Relaxed crystal structures

SrTcN3 (C2/c), relaxed in r2SCAN:
{"group": "C2/c", "cell": {"a": 10.829, "b": 10.435, "c": 6.08, "beta": 105.26}, "sites": [["Sr", "4e", 0, 0.0927, 0.25], ["Sr", "4e", 0, 0.6722, 0.25], ["Tc", "8f", 0.2115, 0.4124, 0.257], ["N", "8f", 0.1235, 0.1099, 0.6671], ["N", "8f", 0.1377, 0.2703, 0.1662], ["N", "8f", 0.1542, 0.4758, 0.5067]]}

TiPN3 (C2/c), relaxed in r2SCAN:
{"group": "C2/c", "cell": {"a": 9.349, "b": 8.65, "c": 4.965, "beta": 101.72}, "sites": [["Ti", "4e", 0, 0.104, 0.25], ["Ti", "4e", 0, 0.7155, 0.25], ["P", "8f", 0.2004, 0.4129, 0.2936], ["N", "8f", 0.12, 0.0953, 0.6386], ["N", "8f", 0.1197, 0.2656, 0.1309], ["N", "8f", 0.1455, 0.4355, 0.5913]]}

AlTaP2N6 (C2/c), relaxed in r2SCAN:
{"group": "C2/c", "cell": {"a": 10.179, "b": 8.568, "c": 5.251, "beta": 113.69}, "sites": [["Ta", "4e", 0, 0.1195, 0.25], ["Al", "4e", 0, 0.7261, 0.25], ["P", "8f", 0.2056, 0.4218, 0.172], ["N", "8f", 0.1192, 0.0927, 0.6755], ["N", "8f", 0.1164, 0.2633, 0.1571], ["N", "8f", 0.1512, 0.4461, 0.8348]]}

AlTaP2N6 (C2/c), relaxed in r2SCAN:
{"group": "C2/c", "cell": {"a": 9.288, "b": 8.665, "c": 4.961, "beta": 101.91}, "sites": [["Al", "4e", 0, 0.095, 0.25], ["Ta", "4e", 0, 0.7246, 0.25], ["P", "8f", 0.2025, 0.413, 0.3032], ["N", "8f", 0.1165, 0.0882, 0.6302], ["N", "8f", 0.119, 0.2704, 0.1358], ["N", "8f", 0.1476, 0.4329, 0.6036]]}

HfSiP2N6 (C2/c), relaxed in r2SCAN:
{"group": "C2/c", "cell": {"a": 9.392, "b": 8.21, "c": 5.076, "beta": 106.54}, "sites": [["Si", "4e", 0, 0.0929, 0.25], ["Hf", "4e", 0, 0.6824, 0.25], ["P", "8f", 0.2121, 0.4011, 0.2755], ["N", "8f", 0.1067, 0.091, 0.6271], ["N", "8f", 0.1266, 0.2384, 0.156], ["N", "8f", 0.1433, 0.4693, 0.5179]]}

TiSiP2N6 (C2/c), relaxed in r2SCAN:
{"group": "C2/c", "cell": {"a": 9.312, "b": 8.06, "c": 4.988, "beta": 106.39}, "sites": [["Si", "4e", 0, 0.0915, 0.25], ["Ti", "4e", 0, 0.6844, 0.25], ["P", "8f", 0.2091, 0.4015, 0.2671], ["N", "8f", 0.1079, 0.0944, 0.6298], ["N", "8f", 0.1217, 0.2378, 0.1371], ["N", "8f", 0.14, 0.4636, 0.5163]]}

TaSi2PN6 (P-1), relaxed in r2SCAN:
{"group": "P-1", "cell": {"a": 6.236, "b": 6.258, "c": 5.008, "alpha": 101.45, "beta": 101.19, "gamma": 81.16}, "sites": [["Si", "2i", 0.9151, 0.0954, 0.2463], ["Ta", "2i", 0.3223, 0.6834, 0.2611], ["P", "2i", 0.8081, 0.61, 0.2755], ["Si", "2i", 0.6114, 0.8158, 0.78], ["N", "2i", 0.0142, 0.21, 0.6231], ["N", "2i", 0.1952, 0.0047, 0.126], ["N", "2i", 0.8828, 0.3651, 0.1291], ["N", "2i", 0.3475, 0.8773, 0.6314], ["N", "2i", 0.6814, 0.5953, 0.5278], ["N", "2i", 0.596, 0.6896, 0.0487]]}

SiPN3 (C2/c), relaxed in r2SCAN:
{"group": "C2/c", "cell": {"a": 8.87, "b": 8.156, "c": 4.725, "beta": 101.15}, "sites": [["Si", "4e", 0, 0.0969, 0.25], ["Si", "4e", 0, 0.7292, 0.25], ["P", "8f", 0.1932, 0.4081, 0.2995], ["N", "8f", 0.1133, 0.0896, 0.6264], ["N", "8f", 0.1131, 0.2567, 0.1151], ["N", "8f", 0.1379, 0.4237, 0.6142]]}
